Relaxed structures from a DFT study of interstitial F in amorphous In-Zn oxide (In:Zn = 1:1)

They can include metastable forms and reference structures, such as a clean host or a free molecule. Learned potentials proposed many of the starting structures, and made any amorphous part.

A periodic cell (FIn36O90Zn36, charge -1), relaxed in r2SCAN:
163
Lattice="12.8171 0 0 0 12.8171 0 0 0 12.8171" pbc="T T T"
O 6.646 0.476 0.043
O 12.751 1.121 0.046
In 1.893 2.122 0.149
O 1.313 5.931 0.181
Zn 6.854 7.263 0.222
O 11.195 6.112 0.278
O 12.696 8.883 0.334
O 3.985 2.539 0.527
O 4.498 10.375 0.505
In 7.986 2.071 0.686
O 9.757 3.267 0.689
O 7.382 9.087 0.803
Zn 11.364 10.107 0.866
O 1.039 11.329 0.917
In 5.557 4.382 0.973
In 6.354 11.35 1.013
O 7.314 5.565 1.053
Zn 0.052 7.07 1.061
In 3.103 11.873 1.206
Zn 9.562 12.267 1.221
O 2.671 7.964 1.29
Zn 2.57 4.859 1.367
In 9.632 5.121 1.517
Zn 1.345 9.435 1.565
O 1.164 3.556 1.651
O 11.307 11.859 1.891
In 0.265 0.19 2.099
O 2.294 0.866 2.059
O 6.357 2.703 2.1
F 5.52 7.206 2.055
In 4.253 8.907 2.151
O 8.152 11.339 2.155
O 4.933 12.501 2.273
In 4.388 1.775 2.422
O 9.111 7.018 2.493
O 4.112 4.623 2.57
In 8.377 9.168 2.593
O 10.533 9.342 2.596
O 8.723 1.366 2.783
O 2.731 10.3 2.774
O 0.221 7.79 2.891
Zn 7.367 6.057 3.008
O 11.272 5.086 3.136
O 5.829 9.784 3.171
In 11.052 7.379 3.35
In 0.076 3.676 3.372
O 8.46 4.425 3.373
O 12.224 1.612 3.471
Zn 7.506 2.735 3.678
Zn 8.154 12.563 3.71
In 11.299 10.922 3.787
Zn 10.321 1.513 3.919
Zn 5.125 11.454 3.953
Zn 1.685 7.503 4.093
O 0.412 11.765 4.058
O 4.181 2.049 4.381
In 4.152 5.614 4.356
O 3.724 7.74 4.446
O 6.249 6.446 4.53
Zn 5.953 8.378 4.548
Zn 2.041 10.693 4.543
O 1.968 5.595 4.572
O 8.112 8.947 4.639
O 9.988 12.398 4.571
In 9.862 4.897 4.859
O 6.765 12.083 4.897
Zn 0.137 0.579 5.144
Zn 3.415 0.59 5.265
O 10.468 6.857 5.254
O 3.714 11.533 5.309
O 10.163 2.856 5.384
O 0.082 3.623 5.435
O 6.996 2.116 5.502
O 1.443 9.023 5.515
O 11.139 9.89 5.56
Zn 7.321 10.433 5.722
O 1.74 1.113 5.915
Zn 5.163 2.729 5.862
O 4.897 4.612 6.187
O 5.662 9.43 6.182
In 9.489 8.463 6.252
O 8.37 4.836 6.404
In 1.205 5.027 6.462
In 3.295 8.199 6.515
Zn 6.961 0.304 6.577
In 6.702 5.976 6.559
In 10.257 11.942 6.649
O 11.833 0.548 6.772
In 8.492 2.81 6.812
In 12.654 9.372 6.895
In 11.754 2.723 6.964
O 8.792 10.45 7
Zn 4.661 11.066 7.055
O 8.837 0.623 7.248
O 4.338 1.494 7.221
O 2.317 6.543 7.44
O 5.016 6.955 7.436
O 7.868 7.608 7.407
O 11.021 8.204 7.731
In 2.285 1.669 7.785
O 3.414 9.796 7.781
O 6.256 11.809 7.831
O 12.376 4.886 7.85
Zn 6.043 8.635 7.861
O 2.302 3.826 7.95
In 3.991 5.142 8.124
O 11.622 11.012 8.148
O 10.125 2.995 8.24
O 0.288 2.063 8.564
O 7.251 2.451 8.601
O 0.85 8.742 8.579
Zn 7.833 10.95 8.683
Zn 5.359 1.891 8.783
In 11.833 6.711 8.924
O 1.998 12.682 8.935
In 12.622 12.749 8.961
In 9.14 1.361 9.276
Zn 10.779 9.606 9.256
Zn 1.931 7.177 9.38
In 2.141 10.262 9.387
O 4.892 3.722 9.548
In 8.271 7.353 9.487
In 0.709 3.871 9.573
O 6.889 5.753 9.59
O 6.199 8.595 9.725
O 8.871 9.514 9.681
Zn 10.209 4.157 9.835
O 10.012 6.055 9.791
O 3.559 6.129 10.037
O 8.39 12.36 10.005
O 11.039 0.625 10.225
O 0.541 5.945 10.173
Zn 5.387 6.831 10.223
In 7.058 3.811 10.256
O 3.83 10.93 10.332
O 5.156 0.855 10.419
Zn 3.402 12.789 10.418
O 11.475 8.277 10.538
O 0.418 11.051 10.541
O 9.001 2.908 10.747
O 2.164 8.507 10.927
Zn 6.72 12.612 10.94
O 11.829 3.735 11.005
Zn 3.639 4.23 10.993
O 1.998 3.23 11.13
Zn 9.971 12.168 11.222
Zn 0.269 9.089 11.253
In 5.019 9.643 11.296
Zn 10.378 7.044 11.627
O 8.459 7.473 11.648
O 6.715 10.821 11.69
In 8.387 9.567 11.769
Zn 12.688 5.173 11.996
O 5.13 7.681 12.039
Zn 0.772 12.219 12.004
In 10.968 2.15 12.107
O 2.609 0.217 12.16
Zn 5.22 1.716 12.158
O 6.535 3.242 12.187
In 3.028 7.067 12.244
O 9.989 10.703 12.437
O 9.506 0.721 12.641
O 3.954 5.178 12.669

A periodic cell (FIn36O90Zn36, charge -1), relaxed in HSE06:
163
Lattice="12.8171 0 0 0 12.8171 0 0 0 12.8171" pbc="T T T"
O 6.663 0.49 0.037
O 12.749 1.133 0.056
In 1.888 2.127 0.163
O 1.323 5.94 0.184
Zn 6.861 7.273 0.22
O 11.199 6.106 0.273
O 12.691 8.891 0.344
O 3.977 2.539 0.541
O 4.52 10.424 0.485
In 7.986 2.086 0.684
O 9.742 3.284 0.675
O 7.402 9.092 0.804
Zn 11.338 10.093 0.878
O 1.056 11.345 0.91
In 5.553 4.385 0.976
In 6.365 11.386 0.997
O 7.287 5.574 1.057
Zn 0.055 7.073 1.064
In 3.107 11.898 1.203
Zn 9.578 12.269 1.219
O 2.688 7.998 1.264
Zn 2.575 4.857 1.372
In 9.649 5.117 1.533
Zn 1.368 9.456 1.524
O 1.166 3.558 1.675
O 11.315 11.848 1.901
In 0.266 0.181 2.097
O 2.285 0.867 2.057
O 6.356 2.707 2.091
F 5.511 7.25 2.06
In 4.275 8.956 2.076
O 8.147 11.344 2.137
O 4.937 12.514 2.258
In 4.396 1.776 2.42
O 9.128 7.008 2.474
O 4.122 4.652 2.579
In 8.373 9.172 2.595
O 10.524 9.343 2.612
O 8.727 1.37 2.785
O 2.749 10.31 2.752
O 0.199 7.741 2.908
Zn 7.369 6.062 3.005
O 11.262 5.059 3.148
O 5.813 9.78 3.173
In 0.057 3.657 3.378
O 8.459 4.431 3.368
In 11.035 7.377 3.359
O 12.223 1.601 3.463
Zn 7.508 2.735 3.672
Zn 8.172 12.555 3.701
In 11.304 10.917 3.794
Zn 10.322 1.51 3.933
Zn 5.141 11.463 3.943
O 0.412 11.755 4.05
Zn 1.663 7.498 4.127
O 4.204 2.028 4.37
In 4.138 5.611 4.374
O 6.24 6.447 4.524
O 3.723 7.721 4.521
Zn 5.848 8.369 4.543
Zn 2.058 10.685 4.527
O 1.97 5.598 4.611
O 8.14 8.941 4.625
O 10.001 12.388 4.575
In 9.841 4.894 4.858
O 6.787 12.071 4.891
Zn 0.144 0.569 5.14
O 10.439 6.847 5.244
Zn 3.418 0.598 5.284
O 3.727 11.538 5.296
O 10.158 2.867 5.39
O 0.096 3.598 5.438
O 7.003 2.119 5.507
O 1.439 9.028 5.524
O 11.151 9.878 5.555
Zn 7.334 10.405 5.7
O 1.739 1.095 5.927
Zn 5.164 2.727 5.86
O 4.884 4.612 6.183
In 9.489 8.459 6.249
O 5.689 9.422 6.188
O 8.341 4.825 6.387
In 1.206 5.003 6.474
In 6.696 5.985 6.532
Zn 6.984 0.288 6.569
In 3.255 8.179 6.555
In 10.262 11.945 6.648
O 11.829 0.551 6.765
In 8.485 2.813 6.818
In 12.648 9.375 6.893
In 11.745 2.719 6.958
O 8.81 10.451 6.989
Zn 4.676 11.039 7.029
O 4.319 1.518 7.232
O 8.851 0.626 7.253
O 7.881 7.589 7.415
O 2.316 6.518 7.456
O 5.027 6.923 7.454
O 11.035 8.188 7.713
In 2.27 1.672 7.782
O 12.374 4.887 7.839
O 3.435 9.776 7.795
O 6.262 11.804 7.823
Zn 6.044 8.604 7.86
O 2.296 3.82 7.966
In 3.99 5.13 8.127
O 11.629 11.014 8.138
O 10.121 2.999 8.228
O 0.87 8.749 8.548
O 0.275 2.069 8.553
O 7.251 2.457 8.604
Zn 7.852 10.966 8.67
Zn 5.353 1.9 8.792
In 11.812 6.691 8.912
O 1.982 12.711 8.942
In 12.621 12.749 8.952
Zn 10.776 9.585 9.236
In 9.148 1.372 9.27
Zn 1.911 7.151 9.391
In 2.145 10.229 9.394
In 8.261 7.353 9.497
O 4.892 3.732 9.553
In 0.696 3.855 9.577
O 6.904 5.757 9.668
O 6.198 8.594 9.729
O 8.872 9.515 9.681
Zn 10.209 4.151 9.838
O 10.004 6.052 9.784
O 3.559 6.122 10.037
O 8.39 12.383 9.999
O 11.044 0.624 10.211
O 0.513 5.921 10.158
Zn 5.382 6.833 10.235
In 7.055 3.807 10.262
O 5.145 0.856 10.425
O 3.804 10.91 10.357
Zn 3.394 12.775 10.419
O 11.484 8.262 10.518
O 0.439 11.048 10.536
O 8.99 2.908 10.733
O 2.142 8.48 10.921
Zn 6.721 12.625 10.933
O 11.824 3.723 11.012
Zn 3.62 4.242 10.994
O 1.974 3.248 11.152
Zn 9.957 12.193 11.224
Zn 0.258 9.09 11.257
In 5.044 9.656 11.284
Zn 10.38 7.038 11.618
O 8.471 7.498 11.644
O 6.728 10.829 11.688
In 8.393 9.577 11.767
Zn 12.696 5.175 11.996
O 5.116 7.711 12.043
Zn 0.79 12.226 11.999
In 10.972 2.156 12.12
O 2.615 0.237 12.166
Zn 5.224 1.724 12.165
O 6.535 3.246 12.19
In 3.031 7.068 12.244
O 9.987 10.712 12.429
O 9.518 0.74 12.651
O 3.962 5.186 12.672
